Relaxed structures: I41/amd Sn(100) on P-4m2 CdZnTe2(100) [zincblende (110)]

6 cells of Sn(100) on 4 of CdZnTe2(100), with [001] along [001]; the film is strained by +1.2% and +0.2% in the plane and −0.9% along its normal. The learned potential PET-MAD placed the film on the substrate, for up to three pairs of terminations. DFT then relaxed up to 6 Å on each side of the interface, with the rest of the substrate held and the rest of the film rigid, and the same atoms of each slab alone.

The interface (Cd20Sn48Te40Zn20), relaxed in r2SCAN+rVV10:
128
Lattice="0 6.3806 0 -17.722 0 0 0 0 44.8" pbc="T T F"
Te -13.293 1.645 6.689
Te -8.863 1.645 6.689
Te -4.432 1.645 6.689
Te -0.002 1.645 6.689
Zn -15.51 2.778 7.478
Zn -11.079 2.778 7.478
Zn -6.649 2.778 7.478
Zn -2.219 2.778 7.478
Cd -13.29 0.088 9.033
Cd -8.86 0.088 9.033
Cd -4.429 0.088 9.033
Cd 0.002 0.088 9.033
Te -15.507 4.718 9.203
Te -11.077 4.718 9.203
Te -6.646 4.718 9.203
Te -2.216 4.718 9.203
Te -13.292 1.727 11.358
Te -8.861 1.727 11.358
Te -4.431 1.727 11.358
Te 0 1.727 11.358
Zn -15.507 3.19 11.358
Zn -11.076 3.19 11.358
Zn -6.646 3.19 11.358
Zn -2.215 3.19 11.358
Cd -13.292 0 13.573
Cd -8.861 0 13.573
Cd -4.431 0 13.573
Cd 0 0 13.573
Te -15.507 4.653 13.573
Te -11.076 4.653 13.573
Te -6.646 4.653 13.573
Te -2.215 4.653 13.573
Te -13.292 1.727 15.789
Te -8.861 1.727 15.789
Te -4.431 1.727 15.789
Te 0 1.727 15.789
Zn -15.507 3.19 15.789
Zn -11.076 3.19 15.789
Zn -6.646 3.19 15.789
Zn -2.215 3.19 15.789
Cd -13.292 0 18.004
Cd -8.861 0 18.004
Cd -4.431 0 18.004
Cd 0 0 18.004
Te -15.507 4.653 18.004
Te -11.076 4.653 18.004
Te -6.646 4.653 18.004
Te -2.215 4.653 18.004
Te -13.292 1.727 20.219
Te -8.861 1.727 20.219
Te -4.431 1.727 20.219
Te 0 1.727 20.219
Zn -15.507 3.19 20.219
Zn -11.076 3.19 20.219
Zn -6.646 3.19 20.219
Zn -2.215 3.19 20.219
Te -11.076 4.642 22.428
Te -15.498 4.715 22.355
Te -6.646 4.715 22.354
Te -2.216 4.654 22.413
Cd -13.257 0.029 22.467
Cd -8.891 0.022 22.462
Cd -4.403 0.023 22.457
Cd -0.024 0.015 22.452
Zn -15.517 3.207 24.485
Zn -6.632 3.21 24.485
Zn -11.073 3.153 24.624
Zn -2.215 3.207 24.625
Te -13.31 1.732 24.702
Te -8.836 1.732 24.692
Te -4.424 1.749 24.674
Te -0.004 1.753 24.661
Te -15.543 4.48 26.745
Te -11.059 4.826 26.684
Te -2.2 4.871 26.703
Te -6.609 4.468 26.75
Cd -4.592 0.043 26.902
Cd -17.543 0.071 26.898
Cd -13.454 6.349 26.902
Cd -8.671 6.367 26.899
Sn -11.027 4.086 29.537
Sn -2.161 4.083 29.55
Sn -13.933 0.841 29.608
Sn -8.123 0.845 29.614
Sn -16.969 1.016 29.656
Sn -5.085 1.011 29.658
Sn -16.871 4.114 29.794
Sn -5.16 4.111 29.846
Sn -13.972 3.854 29.948
Sn -8.066 3.87 29.908
Sn -2.165 0.92 30.083
Sn -11.028 0.97 30.055
Sn -13.95 5.923 32.4
Sn -8.105 5.912 32.402
Sn -16.936 2.327 32.523
Sn -5.119 2.342 32.53
Sn -16.922 5.562 32.572
Sn -5.126 5.587 32.577
Sn -11.029 2.423 32.667
Sn -2.165 2.488 32.712
Sn -13.983 2.633 32.729
Sn -8.075 2.634 32.715
Sn -11.029 5.514 32.674
Sn -2.163 5.618 32.694
Sn -13.978 0.745 35.473
Sn -8.071 0.745 35.473
Sn -2.164 0.745 35.473
Sn -16.937 1.045 35.474
Sn -11.029 1.045 35.474
Sn -5.122 1.045 35.474
Sn -13.978 3.936 35.473
Sn -8.071 3.936 35.473
Sn -2.164 3.936 35.473
Sn -16.937 4.235 35.474
Sn -11.029 4.235 35.474
Sn -5.122 4.235 35.474
Sn -16.941 2.475 38.187
Sn -13.987 2.493 38.184
Sn -11.034 2.475 38.187
Sn -8.08 2.493 38.184
Sn -5.127 2.475 38.187
Sn -2.172 2.493 38.184
Sn -16.941 5.665 38.187
Sn -13.987 5.683 38.184
Sn -11.034 5.665 38.187
Sn -8.08 5.683 38.184
Sn -5.127 5.665 38.187
Sn -2.172 5.683 38.184

The strained slab of I41/amd Sn(100) alone (Sn48), relaxed in r2SCAN+rVV10:
48
Lattice="0 6.3806 0 -17.722 0 0 0 0 21.6" pbc="T T F"
Sn -16.941 0.866 6.646
Sn -13.988 0.853 6.636
Sn -11.034 0.868 6.645
Sn -8.08 0.854 6.637
Sn -5.126 0.866 6.644
Sn -2.173 0.854 6.636
Sn -13.987 4.045 6.638
Sn -8.08 4.046 6.638
Sn -2.173 4.045 6.637
Sn -16.941 4.055 6.645
Sn -11.034 4.056 6.644
Sn -5.126 4.056 6.645
Sn -16.939 2.361 9.387
Sn -11.031 2.358 9.387
Sn -5.124 2.358 9.386
Sn -13.985 2.55 9.379
Sn -8.078 2.551 9.379
Sn -2.171 2.551 9.379
Sn -11.031 5.548 9.386
Sn -5.124 5.548 9.386
Sn -16.939 5.55 9.387
Sn -13.985 5.741 9.38
Sn -8.078 5.742 9.38
Sn -2.171 5.742 9.379
Sn -13.982 0.707 12.258
Sn -8.075 0.707 12.258
Sn -2.167 0.707 12.258
Sn -16.94 1.007 12.259
Sn -11.033 1.007 12.259
Sn -5.126 1.007 12.259
Sn -13.982 3.897 12.258
Sn -8.075 3.897 12.258
Sn -2.167 3.897 12.258
Sn -16.94 4.197 12.259
Sn -11.033 4.197 12.259
Sn -5.126 4.197 12.259
Sn -16.945 2.437 14.972
Sn -11.038 2.437 14.972
Sn -5.13 2.437 14.972
Sn -13.991 2.455 14.969
Sn -8.083 2.455 14.969
Sn -2.176 2.455 14.969
Sn -16.945 5.627 14.972
Sn -13.991 5.645 14.969
Sn -11.038 5.627 14.972
Sn -8.083 5.645 14.969
Sn -5.13 5.627 14.972
Sn -2.176 5.645 14.969

The interface (Cd20Sn48Te40Zn20), relaxed in r2SCAN+rVV10:
128
Lattice="0 6.3806 0 -17.722 0 0 0 0 44.8" pbc="T T F"
Te -15.511 4.465 6.764
Te -11.08 4.465 6.764
Te -6.65 4.465 6.764
Te -2.219 4.465 6.764
Cd -13.295 5.92 7.483
Cd -8.865 5.92 7.483
Cd -4.434 5.92 7.483
Cd -0.004 5.92 7.483
Te -13.294 1.747 9.129
Te -8.864 1.747 9.129
Te -4.434 1.747 9.129
Te -0.003 1.747 9.129
Zn -15.509 3.23 9.069
Zn -11.079 3.23 9.069
Zn -6.648 3.23 9.069
Zn -2.218 3.23 9.069
Cd -13.292 0 11.333
Cd -8.861 0 11.333
Cd -4.431 0 11.333
Cd 0 0 11.333
Te -15.507 4.653 11.333
Te -11.076 4.653 11.333
Te -6.646 4.653 11.333
Te -2.215 4.653 11.333
Te -13.292 1.727 13.548
Te -8.861 1.727 13.548
Te -4.431 1.727 13.548
Te 0 1.727 13.548
Zn -15.507 3.19 13.548
Zn -11.076 3.19 13.548
Zn -6.646 3.19 13.548
Zn -2.215 3.19 13.548
Cd -13.292 0 15.763
Cd -8.861 0 15.763
Cd -4.431 0 15.763
Cd 0 0 15.763
Te -15.507 4.653 15.763
Te -11.076 4.653 15.763
Te -6.646 4.653 15.763
Te -2.215 4.653 15.763
Te -13.292 1.727 17.979
Te -8.861 1.727 17.979
Te -4.431 1.727 17.979
Te 0 1.727 17.979
Zn -15.507 3.19 17.979
Zn -11.076 3.19 17.979
Zn -6.646 3.19 17.979
Zn -2.215 3.19 17.979
Cd -13.292 0 20.194
Cd -8.861 0 20.194
Cd -4.431 0 20.194
Cd 0 0 20.194
Te -15.507 4.653 20.194
Te -11.076 4.653 20.194
Te -6.646 4.653 20.194
Te -2.215 4.653 20.194
Te -4.433 1.71 22.413
Te -17.72 1.771 22.363
Te -8.867 1.772 22.362
Zn -15.474 3.191 22.417
Zn -11.114 3.19 22.417
Zn -6.62 3.186 22.391
Zn -2.246 3.184 22.39
Te -13.294 1.677 22.455
Cd -8.868 6.331 24.459
Cd 0.001 6.329 24.46
Te -6.615 4.702 24.562
Te -2.255 4.705 24.558
Cd -4.436 0.08 24.705
Te -15.529 4.615 24.662
Te -11.06 4.616 24.66
Cd -13.294 6.311 24.692
Te -8.763 1.533 26.75
Te -0.112 1.539 26.746
Te -13.295 1.823 26.793
Te -4.435 1.968 26.812
Zn -6.796 3.282 26.764
Zn -2.078 3.29 26.761
Zn -15.688 3.091 26.859
Zn -10.902 3.092 26.856
Sn -16.176 4.055 29.347
Sn -10.407 4.057 29.345
Sn -7.304 4.439 29.287
Sn -1.556 4.444 29.284
Sn -4.426 1.03 29.605
Sn -13.29 1.107 29.631
Sn -7.496 1.097 29.686
Sn -1.355 1.103 29.673
Sn -16.21 0.603 29.917
Sn -10.367 0.607 29.913
Sn -4.43 4.224 30.037
Sn -13.291 4.315 29.999
Sn -16.218 2.893 32.213
Sn -10.363 2.892 32.212
Sn -1.481 5.348 32.281
Sn -7.378 5.356 32.283
Sn -7.416 2.26 32.597
Sn -1.44 2.251 32.595
Sn -13.29 2.437 32.64
Sn -4.428 2.478 32.62
Sn -13.291 5.686 32.63
Sn -4.429 5.706 32.679
Sn -16.28 5.926 32.696
Sn -10.304 5.927 32.695
Sn -16.239 0.779 35.429
Sn -10.332 0.779 35.429
Sn -4.425 0.779 35.429
Sn -13.29 1.079 35.43
Sn -7.383 1.079 35.43
Sn -1.476 1.079 35.43
Sn -16.239 3.97 35.429
Sn -10.332 3.97 35.429
Sn -4.425 3.97 35.429
Sn -13.29 4.269 35.43
Sn -7.383 4.269 35.43
Sn -1.476 4.269 35.43
Sn -16.248 2.527 38.14
Sn -13.295 2.509 38.143
Sn -10.341 2.527 38.14
Sn -7.388 2.509 38.143
Sn -4.433 2.527 38.14
Sn -1.48 2.509 38.143
Sn -16.248 5.717 38.14
Sn -13.295 5.699 38.143
Sn -10.341 5.717 38.14
Sn -7.388 5.699 38.143
Sn -4.433 5.717 38.14
Sn -1.48 5.699 38.143
